Relaxed structures from a DFT study of C2H4 adsorbed on Al/Ni-terminated NiAl(110)

They can include metastable forms and reference structures, such as a clean host or a free molecule. Learned potentials proposed many of the starting structures, and made any amorphous part.

A slab (Al32C2H4Ni32), relaxed in rev-vdW-DF2 with the first 32 atoms held:
70
Lattice="9.9787 0 0 -3.3262 9.408 0 0 0 22.5" pbc="T T F"
Ni 0 0 6
Al 2.495 0 6
Ni 4.989 0 6
Al 7.484 0 6
Al -0.832 2.352 6
Ni 1.663 2.352 6
Al 4.158 2.352 6
Ni 6.652 2.352 6
Ni -1.663 4.704 6
Al 0.832 4.704 6
Ni 3.326 4.704 6
Al 5.821 4.704 6
Al -2.495 7.056 6
Ni 0 7.056 6
Al 2.495 7.056 6
Ni 4.989 7.056 6
Al 0.832 1.176 8.037
Ni 3.326 1.176 8.037
Al 5.821 1.176 8.037
Ni 8.316 1.176 8.037
Ni 0 3.528 8.037
Al 2.495 3.528 8.037
Ni 4.989 3.528 8.037
Al 7.484 3.528 8.037
Al -0.832 5.88 8.037
Ni 1.663 5.88 8.037
Al 4.158 5.88 8.037
Ni 6.653 5.88 8.037
Ni -1.663 8.232 8.037
Al 0.832 8.232 8.037
Ni 3.326 8.232 8.037
Al 5.821 8.232 8.037
Ni 0.011 -0.001 10.028
Al 2.503 0.012 10.046
Al 4.149 2.34 10.046
Ni 1.655 2.355 10.03
Ni 6.641 2.353 10.028
Al 0.831 4.705 10.047
Ni 3.327 4.69 10.014
Ni -0.001 7.071 10.014
Al 2.495 7.056 10.047
Ni 1.671 9.406 10.03
Al 7.489 0 10.052
Al 9.142 2.353 10.052
Al 5.837 4.725 10.115
Ni 8.3 4.715 10.065
Ni 5.004 7.045 10.065
Al 7.468 7.036 10.114
Ni 3.326 1.176 11.991
Ni 8.315 1.176 11.986
Ni -0.006 3.53 11.971
Ni 4.94 3.48 11.96
Ni 1.663 5.88 11.976
Ni 3.332 8.231 11.971
Ni -1.614 8.281 11.96
Al 7.48 3.509 12.122
Al -0.779 5.898 12.086
Al 4.104 5.862 12.086
Al 5.824 8.252 12.121
Al 0.829 1.185 12.172
Al 5.823 1.167 12.172
Al 2.476 3.523 12.17
Al 0.85 8.238 12.17
Ni 6.652 5.881 12.31
C 6.785 5.191 14.292
C 6.518 6.58 14.29
H 5.979 4.496 14.534
H 7.324 7.277 14.53
H 7.784 4.844 14.573
H 5.519 6.928 14.571

A slab (Al32C2H4Ni32), relaxed in rev-vdW-DF2 with the first 32 atoms held:
70
Lattice="9.9787 0 0 -3.3262 9.408 0 0 0 22.5" pbc="T T F"
Ni 0 0 6
Al 2.495 0 6
Ni 4.989 0 6
Al 7.484 0 6
Al -0.832 2.352 6
Ni 1.663 2.352 6
Al 4.158 2.352 6
Ni 6.652 2.352 6
Ni -1.663 4.704 6
Al 0.832 4.704 6
Ni 3.326 4.704 6
Al 5.821 4.704 6
Al -2.495 7.056 6
Ni 0 7.056 6
Al 2.495 7.056 6
Ni 4.989 7.056 6
Al 0.832 1.176 8.037
Ni 3.326 1.176 8.037
Al 5.821 1.176 8.037
Ni 8.316 1.176 8.037
Ni 0 3.528 8.037
Al 2.495 3.528 8.037
Ni 4.989 3.528 8.037
Al 7.484 3.528 8.037
Al -0.832 5.88 8.037
Ni 1.663 5.88 8.037
Al 4.158 5.88 8.037
Ni 6.653 5.88 8.037
Ni -1.663 8.232 8.037
Al 0.832 8.232 8.037
Ni 3.326 8.232 8.037
Al 5.821 8.232 8.037
Al 7.493 0.012 10.045
Al 9.138 2.34 10.045
Ni 1.652 2.352 10.028
Ni 6.645 2.354 10.03
Al 5.821 4.705 10.047
Ni 8.317 4.689 10.014
Al -2.494 7.055 10.047
Ni 4.989 7.071 10.014
Ni -3.318 9.405 10.03
Ni 1.675 9.407 10.028
Al 4.153 2.353 10.053
Al 0.847 4.723 10.115
Ni 3.311 4.716 10.066
Ni 0.016 7.043 10.065
Al 2.48 7.036 10.115
Al -0.826 9.407 10.052
Ni 3.327 1.175 11.987
Ni 8.316 1.175 11.99
Ni -0.051 3.475 11.96
Ni 4.985 3.53 11.97
Ni 6.653 5.88 11.977
Ni -1.657 8.229 11.97
Ni 3.378 8.284 11.96
Al 2.491 3.508 12.122
Al -0.883 5.859 12.087
Al 4.21 5.9 12.087
Al 0.836 8.25 12.122
Al 0.835 1.166 12.173
Al 5.819 1.185 12.173
Al 7.466 3.522 12.171
Al 5.84 8.237 12.171
Ni 1.664 5.879 12.31
C 1.853 5.191 14.288
C 1.475 6.554 14.29
H 1.105 4.435 14.535
H 2.224 7.31 14.539
H 2.877 4.925 14.568
H 0.452 6.821 14.57

A slab (Al32C2H4Ni32), relaxed in rev-vdW-DF2 with the first 32 atoms held:
70
Lattice="9.9787 0 0 -3.3262 9.408 0 0 0 22.5" pbc="T T F"
Ni 0 0 6
Al 2.495 0 6
Ni 4.989 0 6
Al 7.484 0 6
Al -0.832 2.352 6
Ni 1.663 2.352 6
Al 4.158 2.352 6
Ni 6.652 2.352 6
Ni -1.663 4.704 6
Al 0.832 4.704 6
Ni 3.326 4.704 6
Al 5.821 4.704 6
Al -2.495 7.056 6
Ni 0 7.056 6
Al 2.495 7.056 6
Ni 4.989 7.056 6
Al 0.832 1.176 8.037
Ni 3.326 1.176 8.037
Al 5.821 1.176 8.037
Ni 8.316 1.176 8.037
Ni 0 3.528 8.037
Al 2.495 3.528 8.037
Ni 4.989 3.528 8.037
Al 7.484 3.528 8.037
Al -0.832 5.88 8.037
Ni 1.663 5.88 8.037
Al 4.158 5.88 8.037
Ni 6.653 5.88 8.037
Ni -1.663 8.232 8.037
Al 0.832 8.232 8.037
Ni 3.326 8.232 8.037
Al 5.821 8.232 8.037
Al 2.495 0.001 10.047
Ni 1.662 2.366 10.014
Al 4.158 2.351 10.047
Ni -1.652 4.703 10.028
Al 0.84 4.716 10.046
Ni 3.334 4.701 10.03
Al 2.486 7.044 10.046
Ni -0.008 7.059 10.03
Ni 4.978 7.057 10.028
Ni 1.664 9.393 10.014
Al 7.5 0.021 10.115
Ni 9.964 0.011 10.065
Ni 6.668 2.34 10.065
Al 9.132 2.332 10.114
Al 5.826 4.703 10.052
Al 7.479 7.057 10.052
Ni 3.326 1.176 11.976
Ni 4.995 3.527 11.971
Ni 0.049 3.577 11.96
Ni 1.663 5.88 11.991
Ni 6.652 5.88 11.987
Ni -1.669 8.233 11.971
Ni 3.277 8.182 11.96
Al 0.885 1.194 12.087
Al 5.768 1.157 12.087
Al 7.488 3.548 12.121
Al 5.817 8.212 12.122
Al 2.513 3.533 12.17
Al -0.834 5.889 12.172
Al 4.16 5.871 12.172
Al 0.813 8.226 12.17
Ni 8.316 1.178 12.311
C 8.456 0.487 14.292
C 8.175 1.873 14.29
H 8.974 2.576 14.532
H 4.331 9.191 14.534
H 9.458 0.149 14.572
H 7.173 2.211 14.571

A slab (Al32C2H4Ni32), relaxed in rev-vdW-DF2 with the first 32 atoms held:
70
Lattice="9.9787 0 0 -3.3262 9.408 0 0 0 22.5" pbc="T T F"
Ni 0 0 6
Al 2.495 0 6
Ni 4.989 0 6
Al 7.484 0 6
Al -0.832 2.352 6
Ni 1.663 2.352 6
Al 4.158 2.352 6
Ni 6.652 2.352 6
Ni -1.663 4.704 6
Al 0.832 4.704 6
Ni 3.326 4.704 6
Al 5.821 4.704 6
Al -2.495 7.056 6
Ni 0 7.056 6
Al 2.495 7.056 6
Ni 4.989 7.056 6
Al 0.832 1.176 8.037
Ni 3.326 1.176 8.037
Al 5.821 1.176 8.037
Ni 8.316 1.176 8.037
Ni 0 3.528 8.037
Al 2.495 3.528 8.037
Ni 4.989 3.528 8.037
Al 7.484 3.528 8.037
Al -0.832 5.88 8.037
Ni 1.663 5.88 8.037
Al 4.158 5.88 8.037
Ni 6.653 5.88 8.037
Ni -1.663 8.232 8.037
Al 0.832 8.232 8.037
Ni 3.326 8.232 8.037
Al 5.821 8.232 8.037
Al 2.494 0 10.047
Ni 4.984 0.006 10.03
Ni 6.657 2.341 10.028
Ni 3.322 4.715 10.028
Ni 4.994 7.05 10.03
Al -2.494 7.056 10.047
Ni 0.014 7.06 10.014
Al 2.503 7.068 10.046
Al 4.149 9.396 10.046
Ni 6.638 9.404 10.014
Al -0.818 2.373 10.115
Ni 1.647 2.363 10.065
Al 4.156 2.356 10.052
Ni -1.647 4.693 10.066
Al 0.818 4.683 10.115
Al 5.823 4.7 10.052
Ni 8.284 1.112 11.96
Ni 3.323 1.181 11.97
Ni 4.989 3.528 11.986
Ni 1.694 5.944 11.96
Ni 6.656 5.875 11.97
Ni -1.663 8.232 11.976
Ni 3.326 8.232 11.991
Al 0.831 1.12 12.087
Al 2.512 3.538 12.122
Al 7.467 3.518 12.122
Al -0.831 5.936 12.087
Al 5.811 1.175 12.172
Al 4.168 5.881 12.172
Al 5.822 8.212 12.171
Al 0.831 8.252 12.171
Ni 0 3.528 12.31
C -0.703 3.455 14.29
C 0.703 3.602 14.29
H 8.844 2.483 14.535
H 1.135 4.575 14.534
H 1.325 2.746 14.57
H -1.325 4.311 14.57

A slab (Al32C2H4Ni32), relaxed in rev-vdW-DF2 with the first 32 atoms held:
70
Lattice="9.9787 0 0 -3.3262 9.408 0 0 0 22.5" pbc="T T F"
Ni 0 0 6
Al 2.495 0 6
Ni 4.989 0 6
Al 7.484 0 6
Al -0.832 2.352 6
Ni 1.663 2.352 6
Al 4.158 2.352 6
Ni 6.652 2.352 6
Ni -1.663 4.704 6
Al 0.832 4.704 6
Ni 3.326 4.704 6
Al 5.821 4.704 6
Al -2.495 7.056 6
Ni 0 7.056 6
Al 2.495 7.056 6
Ni 4.989 7.056 6
Al 0.832 1.176 8.037
Ni 3.326 1.176 8.037
Al 5.821 1.176 8.037
Ni 8.316 1.176 8.037
Ni 0 3.528 8.037
Al 2.495 3.528 8.037
Ni 4.989 3.528 8.037
Al 7.484 3.528 8.037
Al -0.832 5.88 8.037
Ni 1.663 5.88 8.037
Al 4.158 5.88 8.037
Ni 6.653 5.88 8.037
Ni -1.663 8.232 8.037
Al 0.832 8.232 8.037
Ni 3.326 8.232 8.037
Al 5.821 8.232 8.037
Al 2.495 0.001 10.047
Ni 1.663 2.367 10.014
Al 4.159 2.351 10.047
Ni -1.651 4.703 10.028
Al 0.841 4.716 10.046
Ni 3.334 4.701 10.03
Al 2.486 7.044 10.046
Ni -0.008 7.058 10.03
Ni 4.978 7.057 10.028
Ni 1.664 9.393 10.014
Al 7.5 0.02 10.115
Ni 9.963 0.012 10.066
Ni 6.668 2.34 10.065
Al 9.132 2.332 10.115
Al 5.826 4.703 10.052
Al 7.479 7.057 10.052
Ni 3.327 1.176 11.977
Ni 4.995 3.526 11.97
Ni 0.051 3.579 11.96
Ni 1.663 5.88 11.991
Ni 6.653 5.88 11.987
Ni -1.668 8.234 11.97
Ni 3.276 8.181 11.96
Al 0.885 1.196 12.087
Al 5.769 1.156 12.087
Al 7.488 3.547 12.122
Al 5.817 8.212 12.122
Al 2.514 3.534 12.171
Al -0.834 5.89 12.172
Al 4.161 5.87 12.172
Al 0.813 8.226 12.171
Ni 8.317 1.176 12.31
C 8.493 0.493 14.291
C 8.148 1.864 14.289
H 8.914 2.604 14.533
H 4.402 9.162 14.539
H 9.511 0.203 14.57
H 7.131 2.155 14.57
